Relaxed structures: K2HgSiSe4

A uniaxial stress strained K2HgSiSe4 along [001]. Positive strain is tensile. Indices refer to the conventional cell of the ordered crystal (I-42m). The atoms and the rest of the lattice relaxed, so that the only stress is the imposed one.

K2HgSiSe4 (I-42m), relaxed in r2SCAN (our DFT code):
{"group": "I-42m", "cell": {"a": 8.028, "c": 6.858}, "sites": [["Hg", "2a", 0, 0, 0], ["K", "4c", 0, 0.5, 0], ["Se", "8i", 0.1604, 0.1604, 0.706], ["Si", "2b", 0, 0, 0.5]]}

K2HgSiSe4 (I-42m), relaxed in vdW-DF2 (VASP):
{"group": "I-42m", "cell": {"a": 8.211, "c": 7.177}, "sites": [["Hg", "2a", 0, 0, 0], ["K", "4c", 0, 0.5, 0], ["Se", "8i", 0.1623, 0.1623, 0.701], ["Si", "2b", 0, 0, 0.5]]}

K2HgSiSe4 (I-42m), -2.4% uniaxial strain along [001], relaxed in r2SCAN (our DFT code):
{"group": "I-42m", "cell": {"a": 8.065, "c": 6.694}, "sites": [["Hg", "2a", 0, 0, 0], ["K", "4c", 0, 0.5, 0], ["Se", "8i", 0.1614, 0.1614, 0.7063], ["Si", "2b", 0, 0, 0.5]]}

K2HgSiSe4 (I-42m), -2.4% uniaxial strain along [001], relaxed in PBEsol (our DFT code):
{"group": "I-42m", "cell": {"a": 7.96, "c": 6.622}, "sites": [["Hg", "2a", 0, 0, 0], ["K", "4c", 0, 0.5, 0], ["Se", "8i", 0.1642, 0.1642, 0.7084], ["Si", "2b", 0, 0, 0.5]]}

K2HgSiSe4 (I-42m), -2.4% uniaxial strain along [001], relaxed in LDA (GPAW):
{"group": "I-42m", "cell": {"a": 7.779, "c": 6.528}, "sites": [["Hg", "2a", 0, 0, 0], ["K", "4c", 0, 0.5, 0], ["Se", "8i", 0.1678, 0.1678, 0.7094], ["Si", "2b", 0, 0, 0.5]]}

K2HgSiSe4 (I-42m), -2.4% uniaxial strain along [001], relaxed in vdW-DF2 (VASP):
{"group": "I-42m", "cell": {"a": 8.251, "c": 7.005}, "sites": [["Hg", "2a", 0, 0, 0], ["K", "4c", 0, 0.5, 0], ["Se", "8i", 0.1631, 0.1631, 0.7017], ["Si", "2b", 0, 0, 0.5]]}

K2HgSiSe4 (I-42m), -1.2% uniaxial strain along [001], relaxed in r2SCAN (our DFT code):
{"group": "I-42m", "cell": {"a": 8.046, "c": 6.776}, "sites": [["Hg", "2a", 0, 0, 0], ["K", "4c", 0, 0.5, 0], ["Se", "8i", 0.1609, 0.1609, 0.7062], ["Si", "2b", 0, 0, 0.5]]}

K2HgSiSe4 (I-42m), -1.2% uniaxial strain along [001], relaxed in PBEsol (our DFT code):
{"group": "I-42m", "cell": {"a": 7.941, "c": 6.703}, "sites": [["Hg", "2a", 0, 0, 0], ["K", "4c", 0, 0.5, 0], ["Se", "8i", 0.1635, 0.1635, 0.7084], ["Si", "2b", 0, 0, 0.5]]}

K2HgSiSe4 (I-42m), -1.2% uniaxial strain along [001], relaxed in LDA (GPAW):
{"group": "I-42m", "cell": {"a": 7.757, "c": 6.608}, "sites": [["Hg", "2a", 0, 0, 0], ["K", "4c", 0, 0.5, 0], ["Se", "8i", 0.1672, 0.1672, 0.7095], ["Si", "2b", 0, 0, 0.5]]}

K2HgSiSe4 (I-42m), -1.2% uniaxial strain along [001], relaxed in vdW-DF2 (VASP):
{"group": "I-42m", "cell": {"a": 8.23, "c": 7.091}, "sites": [["Hg", "2a", 0, 0, 0], ["K", "4c", 0, 0.5, 0], ["Se", "8i", 0.1627, 0.1627, 0.7014], ["Si", "2b", 0, 0, 0.5]]}

K2HgSiSe4 (I-42m), +1.2% uniaxial strain along [001], relaxed in r2SCAN (our DFT code):
{"group": "I-42m", "cell": {"a": 8.011, "c": 6.941}, "sites": [["Hg", "2a", 0, 0, 0], ["K", "4c", 0, 0.5, 0], ["Se", "8i", 0.1599, 0.1599, 0.7058], ["Si", "2b", 0, 0, 0.5]]}

K2HgSiSe4 (I-42m), +1.2% uniaxial strain along [001], relaxed in PBEsol (our DFT code):
{"group": "I-42m", "cell": {"a": 7.906, "c": 6.866}, "sites": [["Hg", "2a", 0, 0, 0], ["K", "4c", 0, 0.5, 0], ["Se", "8i", 0.1623, 0.1623, 0.7082], ["Si", "2b", 0, 0, 0.5]]}

K2HgSiSe4 (I-42m), +1.2% uniaxial strain along [001], relaxed in LDA (GPAW):
{"group": "I-42m", "cell": {"a": 7.717, "c": 6.768}, "sites": [["Hg", "2a", 0, 0, 0], ["K", "4c", 0, 0.5, 0], ["Se", "8i", 0.1661, 0.1661, 0.7094], ["Si", "2b", 0, 0, 0.5]]}

K2HgSiSe4 (I-42m), +1.2% uniaxial strain along [001], relaxed in vdW-DF2 (VASP):
{"group": "I-42m", "cell": {"a": 8.192, "c": 7.263}, "sites": [["Hg", "2a", 0, 0, 0], ["K", "4c", 0, 0.5, 0], ["Se", "8i", 0.162, 0.162, 0.7005], ["Si", "2b", 0, 0, 0.5]]}

K2HgSiSe4 (I-42m), +2.4% uniaxial strain along [001], relaxed in r2SCAN (our DFT code):
{"group": "I-42m", "cell": {"a": 7.995, "c": 7.023}, "sites": [["Hg", "2a", 0, 0, 0], ["K", "4c", 0, 0.5, 0], ["Se", "8i", 0.1594, 0.1594, 0.7055], ["Si", "2b", 0, 0, 0.5]]}

K2HgSiSe4 (I-42m), +2.4% uniaxial strain along [001], relaxed in PBEsol (our DFT code):
{"group": "I-42m", "cell": {"a": 7.889, "c": 6.948}, "sites": [["Hg", "2a", 0, 0, 0], ["K", "4c", 0, 0.5, 0], ["Se", "8i", 0.1618, 0.1618, 0.7079], ["Si", "2b", 0, 0, 0.5]]}

K2HgSiSe4 (I-42m), +2.4% uniaxial strain along [001], relaxed in LDA (GPAW):
{"group": "I-42m", "cell": {"a": 7.698, "c": 6.849}, "sites": [["Hg", "2a", 0, 0, 0], ["K", "4c", 0, 0.5, 0], ["Se", "8i", 0.1655, 0.1655, 0.7092], ["Si", "2b", 0, 0, 0.5]]}

K2HgSiSe4 (I-42m), +2.4% uniaxial strain along [001], relaxed in vdW-DF2 (VASP):
{"group": "I-42m", "cell": {"a": 8.175, "c": 7.349}, "sites": [["Hg", "2a", 0, 0, 0], ["K", "4c", 0, 0.5, 0], ["Se", "8i", 0.1617, 0.1617, 0.7], ["Si", "2b", 0, 0, 0.5]]}

K2HgSiSe4 (I-42m), +2.4% uniaxial strain along [001], other dimensions held, relaxed in r2SCAN (our DFT code):
{"group": "I-42m", "cell": {"a": 8.029, "c": 7.023}, "sites": [["Hg", "2a", 0, 0, 0], ["K", "4c", 0, 0.5, 0], ["Se", "8i", 0.1589, 0.1589, 0.7054], ["Si", "2b", 0, 0, 0.5]]}

K2HgSiSe4 (I-42m), +2.4% uniaxial strain along [001], other dimensions held, relaxed in PBEsol (our DFT code):
{"group": "I-42m", "cell": {"a": 7.922, "c": 6.948}, "sites": [["Hg", "2a", 0, 0, 0], ["K", "4c", 0, 0.5, 0], ["Se", "8i", 0.1612, 0.1612, 0.7078], ["Si", "2b", 0, 0, 0.5]]}

K2HgSiSe4 (I-42m), +2.4% uniaxial strain along [001], other dimensions held, relaxed in LDA (GPAW):
{"group": "I-42m", "cell": {"a": 7.737, "c": 6.849}, "sites": [["Hg", "2a", 0, 0, 0], ["K", "4c", 0, 0.5, 0], ["Se", "8i", 0.1648, 0.1648, 0.7091], ["Si", "2b", 0, 0, 0.5]]}

K2HgSiSe4 (I-42m), +2.4% uniaxial strain along [001], other dimensions held, relaxed in vdW-DF2 (VASP):
{"group": "I-42m", "cell": {"a": 8.211, "c": 7.349}, "sites": [["Hg", "2a", 0, 0, 0], ["K", "4c", 0, 0.5, 0], ["Se", "8i", 0.1612, 0.1612, 0.6999], ["Si", "2b", 0, 0, 0.5]]}
